Relaxed structures: amorphous C95Si5 at 3.450 g/cm³

A learned potential made each cell by melting and quenching, and DFT then relaxed it at 0 K.

A cell of the glass, at a fixed density (C95Si5), relaxed in r2SCAN+rVV10:
100
Lattice="8.5123 0 0 0 8.5123 0 0 0 8.5123" pbc="T T T"
C 5.006 1.129 0.155
C 7.266 8.461 0.518
C 3.373 5.322 0.64
C 3.157 3.845 0.783
C 5.226 6.956 0.843
C 6.726 7.137 0.833
C 0.501 4.693 1.021
C 4.905 5.496 0.986
C 8.418 0.592 1.129
C 4.339 3.067 1.216
C 1.03 6.183 1.22
C 0.021 2.046 1.268
C 7.284 2.886 1.353
C 3.083 7.625 1.371
C 2.339 1.413 1.49
C 4.859 0.816 1.64
C 2.585 6.197 1.616
C 7.721 4.305 1.672
C 4.511 7.848 1.793
C 3.739 1.854 1.921
Si 1.802 3.775 1.95
C 2.172 0.059 2.129
C 1.167 2.162 2.19
C 7.229 6.691 2.191
C 0.572 8.322 2.266
C 5.289 5.015 2.389
C 6.83 5.288 2.402
C 0.248 6.853 2.374
C 5.062 3.481 2.455
C 6.374 2.652 2.551
C 5.928 1.265 2.775
C 2.87 5.855 3.117
C 4.907 7.426 3.141
C 7.759 4.419 3.151
C 4.062 2.515 3.275
C 4.463 5.925 3.344
C 6.422 7.47 3.281
C 6.909 0.397 3.537
C 2.176 4.415 3.525
C 8.437 0.371 3.564
C 2.685 8.484 3.629
C 0.76 1.623 3.715
C 7.114 3.241 3.759
C 4.903 1.457 3.865
C 0.606 4.28 3.895
C 0.749 6.679 3.9
C 2.238 6.981 3.949
C 4.222 8.504 4.042
C 0.022 2.803 4.297
C 2.077 1.11 4.471
C 0.03 7.758 4.642
Si 2.864 2.856 4.696
C 0.588 5.37 4.835
C 4.711 5.65 4.754
Si 6.922 6.797 4.911
C 6.228 3.424 5.05
C 5.537 2.007 5.17
C 6.58 0.858 5.335
C 5.21 4.542 5.369
C 2.538 6.687 5.361
C 4.469 8.119 5.51
C 7.848 5.311 5.682
C 1.787 5.485 5.697
C 3.991 6.627 5.671
C 8.418 2.723 5.768
C 5.933 8.073 5.841
C 2.336 0.617 5.986
C 4.269 2.194 6.032
C 7.449 3.861 6.106
C 0.48 7.823 6.077
C 7.671 1.456 6.312
C 1.32 2.742 6.303
C 1.952 7.707 6.27
C 3.772 0.774 6.381
C 4.847 4.584 6.815
C 1.996 4.988 6.913
C 0.265 0.527 6.992
C 1.535 1.397 6.98
C 4.165 6.005 7.04
Si 8.387 6.371 7.076
C 4.258 3.149 7.26
C 5.918 7.777 7.313
C 1.565 3.698 7.385
C 6.939 1.626 7.534
C 7.449 3.891 7.676
C 2.886 5.797 7.727
C 2.239 7.2 7.708
C 6.822 6.653 7.866
C 3.681 0.741 7.953
C 2.832 3.119 8.042
C 4.673 7.178 7.953
C 6.245 0.506 8.086
Si 6.081 5.044 8.05
C 2.486 1.63 8.304
C 0.368 3.901 8.27
C 6.693 2.782 8.404
C 0.922 7.053 8.437
C 3.347 7.887 8.365
C 0.131 8.379 8.372
C 5.116 2.638 8.478

A cell of the glass, at a fixed density (C95Si5), relaxed in r2SCAN+rVV10:
100
Lattice="8.5123 0 0 0 8.5123 0 0 0 8.5123" pbc="T T T"
C 6.222 1.235 0.024
C 3.78 2.697 0.243
C 5.22 4.695 0.33
C 2.732 4.862 0.306
C 6.812 6.578 0.263
C 4.151 8.423 0.577
C 6.736 2.635 0.69
C 4.444 6.929 0.731
C 2.114 7.457 0.679
C 2.439 2.703 0.796
C 0.168 4.775 0.837
C 3.028 6.244 0.793
C 0.741 7.422 0.836
C 5.187 0.822 1.08
C 8.487 0.016 1.191
C 0.521 1.356 1.231
C 2.819 0.074 1.364
C 4.66 2.198 1.431
C 0.268 6.178 1.407
C 2.069 1.477 1.53
C 2.521 3.943 1.634
C 8.019 2.395 1.72
C 7.35 6.615 1.702
C 5.825 3.093 1.849
C 5.159 4.422 1.787
C 0.009 3.807 2.021
C 3.386 5.888 2.234
C 4.694 6.623 2.23
C 7.598 8.003 2.277
C 3.734 4.393 2.395
C 5.23 0.528 2.565
C 1.397 3.912 2.656
C 5.557 5.511 2.73
C 4.226 1.804 2.823
C 1.011 6.408 2.752
C 2.998 8.054 2.776
C 6.956 5.817 2.882
C 2.658 1.773 3.021
C 2.456 6.693 2.994
C 4.49 7.84 3.046
C 6.661 0.532 3.06
C 7.405 1.844 3.053
C 7.936 4.634 3.206
C 0.198 7.633 3.304
C 6.352 2.895 3.36
C 0.887 5.097 3.48
C 0.872 0.358 3.565
C 2.31 0.493 3.652
C 1.934 2.948 3.768
C 4.94 2.574 3.874
C 4.107 3.986 3.887
C 0.05 1.408 4.13
C 5.007 5.169 4.156
C 7.221 3.948 4.297
C 2.673 6.362 4.393
C 6.953 6.424 4.357
C 8.27 6.97 4.504
C 4.684 7.605 4.523
C 6.495 0.467 4.597
C 2.769 3.89 4.646
C 1.839 5.157 4.679
C 0.938 2.394 4.777
C 4.102 6.211 4.827
C 6.382 5.121 4.923
C 5.268 1.572 4.97
C 6.077 7.604 4.976
C 2.685 0.336 5.099
C 4.232 0.374 5.307
C 7.731 0.896 5.333
C 2.147 7.369 5.362
C 8.316 3.324 5.474
C 0.635 7.036 5.59
C 1.89 1.441 5.833
C 3.181 3.45 6.002
C 1.231 5.568 6.022
C 7.498 2.178 6.175
C 5.958 2.355 6.21
C 3.965 5.805 6.339
C 8.451 8.389 6.342
C 6.26 5.129 6.368
C 2.939 2.251 6.493
C 5.855 7.552 6.511
C 0.391 4.425 6.556
C 2.491 6.386 6.602
C 4.847 0.137 6.696
C 5.652 3.781 6.749
C 4.114 4.271 6.757
C 1.083 0.685 6.881
C 5.305 6.228 6.926
C 5.363 1.477 7.253
Si 2.223 7.913 7.496
C 3.859 1.766 7.583
C 3.776 0.236 7.715
Si 0.097 1.896 7.832
Si 7.574 5.052 7.792
Si 7.162 8.058 7.769
C 6.315 3.806 8.215
Si 1.292 3.887 8.158
C 3.943 4.165 8.273
C 5.414 6.153 8.445

A cell of the glass, at a fixed density (C95Si5), relaxed in r2SCAN+rVV10:
100
Lattice="8.5123 0 0 0 8.5123 0 0 0 8.5123" pbc="T T T"
C 3.11 0.22 0.011
C 2.391 1.525 0.115
C 6.679 4.988 0.159
C 3.12 6.181 0.437
C 2.264 7.448 0.354
C 5.263 7.558 0.436
C 6.205 1.409 0.455
C 4.647 6.186 0.535
C 7.783 7.189 0.68
C 6.841 2.707 0.798
C 4.174 8.433 0.989
C 0.591 0.478 1.103
C 0.745 2.947 1.091
C 1.508 1.683 1.18
C 0.558 5.227 1.365
C 6.542 7.616 1.39
C 6.674 0.533 1.61
Si 4.648 2.02 1.551
C 6.363 4.79 1.596
C 1.474 7.809 1.576
C 8.012 2.486 1.742
C 5.879 3.407 1.841
C 0.464 6.677 1.751
C 1.355 4.135 1.869
C 8.024 0.966 2.022
C 5.29 5.813 1.989
Si 3.124 4.039 2.053
C 7.669 4.784 2.322
C 3.774 8.253 2.308
C 5.703 0.946 2.598
C 2.084 1.492 2.566
C 6.254 6.779 2.736
C 2.385 8.414 2.662
C 3.285 2.372 2.794
C 4.25 5.211 2.774
C 7.847 3.366 2.939
C 4.793 0.048 3.327
C 6.43 3.099 3.294
C 1.433 4.203 3.328
C 0.256 6.562 3.257
C 7.4 5.848 3.366
C 8.383 0.712 3.457
C 1.049 1.681 3.659
C 6.156 1.727 3.671
C 1.338 5.517 3.817
C 0.621 3.122 3.918
C 5.647 7.495 3.967
C 0.436 7.859 3.966
C 4.392 5.182 4.092
C 1.988 8.156 4.101
C 3.783 2.46 4.206
C 7.259 1.106 4.403
C 4.751 1.243 4.353
C 6.039 3.733 4.557
C 4.532 3.802 4.711
C 1.778 1.009 4.766
C 6.887 5.065 4.767
C 4.969 6.393 4.852
C 2.034 5.828 5.028
C 6.462 8.481 5.052
C 2.895 1.832 5.174
C 2.532 7.266 5.245
C 0.193 3.242 5.351
C 0.117 7.719 5.413
C 7.75 2.055 5.492
C 5.232 0.659 5.615
C 7.928 4.484 5.707
C 6.021 5.874 5.808
C 3.929 6.944 5.76
C 0.996 0.436 5.911
C 6.532 2.748 5.89
Si 0.464 5.943 5.9
C 7.359 7.945 6.116
C 4.367 3.938 6.163
Si 3.11 5.278 6.392
C 4.483 8.136 6.497
C 0.044 1.409 6.578
C 3.204 1.767 6.573
C 5.616 1.778 6.559
C 1.988 8.078 6.566
C 6.856 3.886 6.747
C 5.546 4.763 6.703
C 4.383 2.609 6.939
C 6.621 6.907 6.89
C 3.283 0.264 7.042
C 0.821 2.701 7.014
C 7.7 0.461 7.296
C 2.132 2.187 7.453
C 5.593 7.924 7.536
C 6.294 0.861 7.639
C 0.426 6.08 7.628
C 1.201 7.425 7.803
C 7.465 6.229 8.08
C 0.335 3.57 8.194
C 7.307 3.706 8.198
C 2.53 5.046 8.15
C 5.266 5.038 8.173
Si 3.936 3.652 8.446
C 0.969 4.96 8.378
C 0.02 8.295 8.401

A cell of the glass, at a fixed density (C95Si5), relaxed in r2SCAN+rVV10:
100
Lattice="8.5123 0 0 0 8.5123 0 0 0 8.5123" pbc="T T T"
C 6.911 1.122 0.034
C 3.938 1.315 0.11
C 2.44 1.61 0.142
C 2.382 3.134 0.095
C 1.334 7.57 0.335
C 7.033 5.007 0.35
C 4.618 2.764 0.49
C 1.041 3.503 0.618
C 4.195 8.374 0.747
C 0.598 0.269 0.778
C 4.761 5.344 0.782
C 6.978 2.531 0.93
C 8.267 5.768 0.922
C 6.714 0.131 1.041
C 3.448 3.502 1.056
C 2.22 5.594 1.061
C 1.597 1.228 1.358
C 0.912 4.865 1.388
C 3.514 4.977 1.422
C 5.964 5.08 1.373
C 5.653 2.626 1.452
C 5.541 8.232 1.482
C 2.004 7.018 1.572
C 0.828 2.491 1.728
C 7.976 8.327 1.744
C 3.241 7.948 1.863
C 8.035 6.857 2.111
C 7.905 2.64 2.193
C 2.642 0.719 2.403
C 3.235 3.104 2.426
C 5.309 1.947 2.572
C 6.437 5.124 2.798
C 0.914 6.954 2.796
C 3.832 1.893 2.918
C 0.631 4.676 2.88
C 5.552 7.682 2.874
C 4.076 7.31 2.98
C 8.275 0.396 3.085
C 7.753 4.136 3.07
C 6.786 6.619 3.069
Si 1.659 3.285 3.159
Si 3.856 5.481 3.17
C 7.736 1.688 3.397
C 6.216 1.571 3.631
C 2.185 0.304 3.746
C 0.844 8.151 3.701
C 0.997 5.822 3.765
C 5.426 4.815 3.886
C 5.762 0.244 4.195
C 3.406 7.946 4.162
C 3.709 1.776 4.427
C 2.428 5.711 4.356
C 7.709 3.742 4.566
C 6.96 6.653 4.603
C 8.399 2.403 4.671
Si 5.933 3.101 4.744
C 4.355 0.473 4.765
C 2.285 1.362 4.792
C 1.387 2.55 4.77
C 8.433 6.193 4.946
C 5.819 5.654 5.142
C 2.994 6.904 5.134
C 4.207 2.928 5.255
C 0.598 7.646 5.262
C 6.652 8.051 5.251
Si 3.128 4.389 5.397
C 8.107 4.831 5.737
C 8.03 0.15 5.769
C 8.036 1.705 5.94
C 4.236 6.444 5.939
C 1.738 3.508 5.965
C 2.439 0.626 6.132
C 1.966 7.689 6.093
C 3.957 0.413 6.22
C 6.618 2.099 6.322
C 6.668 4.834 6.352
C 4.075 2.711 6.744
C 0.717 4.31 6.695
C 5.961 8.015 6.694
C 3.74 5.354 6.809
C 4.521 7.66 6.75
C 2.576 2.864 7.059
C 6.414 3.383 7.116
C 8.238 8.362 7.136
C 6.01 1.052 7.242
C 4.504 1.355 7.209
C 1.898 1.551 7.223
C 0.402 1.946 7.253
C 6.638 6.936 7.416
Si 1.927 5.58 7.63
C 6.262 5.561 7.597
C 7.942 7.112 7.558
C 4.988 3.48 7.671
C 2.377 7.508 7.725
C 4.828 5.008 7.825
C 0.194 3.363 7.862
C 3.751 7.645 8.01
C 8.358 0.878 8.101
C 7.311 3.564 8.349
C 0.393 6.511 8.354

A cell of the glass, at a fixed density (C95Si5), relaxed in r2SCAN+rVV10:
100
Lattice="8.5123 0 0 0 8.5123 0 0 0 8.5123" pbc="T T T"
C 2.532 3.32 0.011
C 1.043 3.114 0.082
Si 0.415 1.442 0.182
C 7.175 1.756 0.218
Si 6.394 0.126 0.417
C 3.12 2.06 0.406
Si 0.723 7.366 0.456
Si 6.989 5.06 0.593
C 4.372 5.869 0.604
C 2.692 4.583 0.769
C 4.9 3.488 1.026
C 0.413 3.956 1.063
C 3.972 8.276 1.213
C 4.323 2.128 1.269
C 5.007 0.793 1.36
C 1.446 4.847 1.419
C 7.611 7.765 1.389
C 4.016 4.643 1.473
C 4.467 6.923 1.609
C 7.048 2.522 1.655
C 6.189 3.736 1.684
C 3.024 1.858 1.921
C 7.147 6.443 1.86
C 1.654 8.324 1.866
C 0.619 0.945 2.005
C 1.057 5.972 2.018
C 2.944 0.397 2.126
C 8.325 3.277 2.207
C 7.856 0.32 2.425
C 5.78 6.647 2.487
C 2.001 6.948 2.581
C 6.784 1.401 2.707
C 3.522 6.628 2.687
C 5.446 0.733 2.779
C 0.778 2.228 2.825
C 8.255 5.881 2.772
C 2.249 2.61 2.874
C 3.901 5.236 2.958
C 6.305 4.224 3.139
C 7.86 4.418 3.211
C 5.44 5.453 3.449
C 5.577 7.847 3.356
C 3.269 0.276 3.617
C 8.046 8.206 3.743
C 0.119 6.889 3.847
C 4.086 7.497 3.791
C 4.446 1.243 3.89
C 2.88 4.745 3.85
C 3.034 3.356 3.988
C 1.603 6.985 3.987
C 6.996 1.897 4.1
C 0.104 1.916 4.171
C 6.085 3.159 4.207
C 4.531 2.719 4.338
C 6.652 8.04 4.387
C 2.013 8.449 4.51
C 0.486 0.544 4.589
C 8.259 4.178 4.65
C 1.993 5.639 4.726
C 2.174 2.794 4.951
C 0.672 2.951 5.001
C 5.54 5.963 5.011
C 6.403 0.797 5.122
C 8.274 6.529 5.184
C 4.207 6.855 5.19
C 4.898 0.884 5.296
C 0.43 5.252 5.348
C 6.798 3.817 5.419
C 6.778 6.906 5.353
C 2.931 6.086 5.831
C 4.448 2.246 5.874
C 5.839 4.863 5.933
C 2.641 8.451 5.917
C 0.129 0.334 6.045
C 4.16 8.207 5.957
C 2.934 2.429 6.149
C 0.5 7.359 6.276
C 7.135 0.561 6.401
C 0.354 2.708 6.411
C 7.413 3.072 6.596
C 2.061 7.196 6.553
C 2.343 1.181 6.739
C 6.846 7.53 6.812
C 0.835 1.306 6.868
C 3.387 5.052 6.917
C 2.598 3.693 7.038
C 5.267 2.446 7.134
C 4.951 4.807 7.132
Si 8.271 4.954 7.098
C 1.074 3.711 7.24
C 6.692 1.952 7.289
C 8.191 6.936 7.421
C 4.497 8.059 7.363
C 5.713 7.366 7.734
C 2.953 0.972 8.036
C 5.059 3.541 7.954
C 2.366 7.029 8.045
C 5.5 5.865 8.159
C 3.083 5.736 8.274
C 3.396 8.144 8.35

A cell of the glass, at a fixed density (C95Si5), relaxed in r2SCAN+rVV10:
100
Lattice="8.5123 0 0 0 8.5123 0 0 0 8.5123" pbc="T T T"
C 5.268 1.416 0.017
C 0.78 3.393 0.209
C 3.171 4.814 0.268
C 5.594 2.915 0.361
C 6.98 3.356 0.642
C 7.003 4.893 0.667
C 2.128 0.791 1.003
C 8.406 5.534 1.078
C 8.414 7.112 1.116
C 2.529 7.77 1.144
C 4.093 7.798 1.149
C 4.633 0.699 1.294
C 3.477 2.702 1.402
C 6.965 7.55 1.375
C 8.003 1.365 1.476
C 5.803 5.362 1.534
C 3.331 1.326 1.728
C 1.085 3.05 1.66
C 4.898 3.126 1.695
C 3.226 4.837 1.743
C 0.983 1.524 1.823
C 7.31 2.752 1.93
C 7.096 0.392 2.142
C 2.478 3.488 2.153
C 4.688 4.48 2.197
C 6.176 6.537 2.26
C 5.714 0.895 2.369
C 0.264 5.089 2.426
C 2.023 7.279 2.532
C 5.923 2.383 2.594
C 8.438 3.581 2.571
C 0.559 7.425 2.636
Si 4.436 7.246 2.979
Si 2.152 5.464 3.053
C 2.889 1.045 3.216
C 1.349 1.296 3.25
C 8.408 6.236 3.319
C 2.83 8.095 3.532
C 6.921 6.427 3.631
C 0.452 0.104 3.667
C 5.391 0.151 3.698
C 7.565 0.48 3.661
C 2.251 3.537 3.684
C 4.526 4.404 3.769
C 8.444 3.15 4.019
C 3.952 5.78 4.024
C 5.997 2.497 4.12
C 1.227 2.493 4.169
C 6.64 7.898 4.24
C 7.384 2.006 4.421
C 5.761 3.985 4.422
C 3.607 1.734 4.457
C 3.447 3.323 4.477
C 5.026 1.331 4.649
C 6.837 5.041 4.562
C 0.424 5.854 4.68
C 8.291 4.484 4.893
C 2.4 8.16 5.027
C 0.788 8.218 5.128
C 4.113 6.328 5.341
C 2.716 1.057 5.576
C 1.484 1.926 5.586
C 0.341 6.911 5.607
C 5.906 4.725 5.69
C 7.618 1.734 5.924
C 3.079 7.177 5.937
C 3.101 3.681 5.989
Si 6.1 7.727 5.981
C 5.212 0.946 6.1
C 0.429 0.951 6.088
C 4.945 5.705 6.22
C 0.213 4.066 6.278
Si 2.493 5.419 6.297
C 1.658 3.15 6.427
C 6.595 0.886 6.551
C 7.673 3.095 6.757
C 6.448 4.049 6.86
C 8.495 6.725 7.046
C 3.061 0.754 7.129
C 4.354 1.51 7.23
C 4.022 3.054 7.179
C 8.49 5.206 7.3
C 6.952 6.78 7.34
C 3.247 7.732 7.348
C 0.577 0.596 7.684
C 5.248 3.701 7.671
C 7.037 5.224 7.67
C 1.842 2.769 7.92
C 6.557 0.713 8.036
C 1.924 1.232 8.064
C 0.656 7.583 8.127
C 7.972 2.788 8.21
Si 4.764 5.46 8.156
C 2.075 5.578 8.165
C 2.12 7.12 8.344
C 3.144 3.284 8.425
C 4.696 7.315 8.421
C 6.304 7.718 8.434
C 7.921 1.297 8.478
C 0.75 4.928 8.508
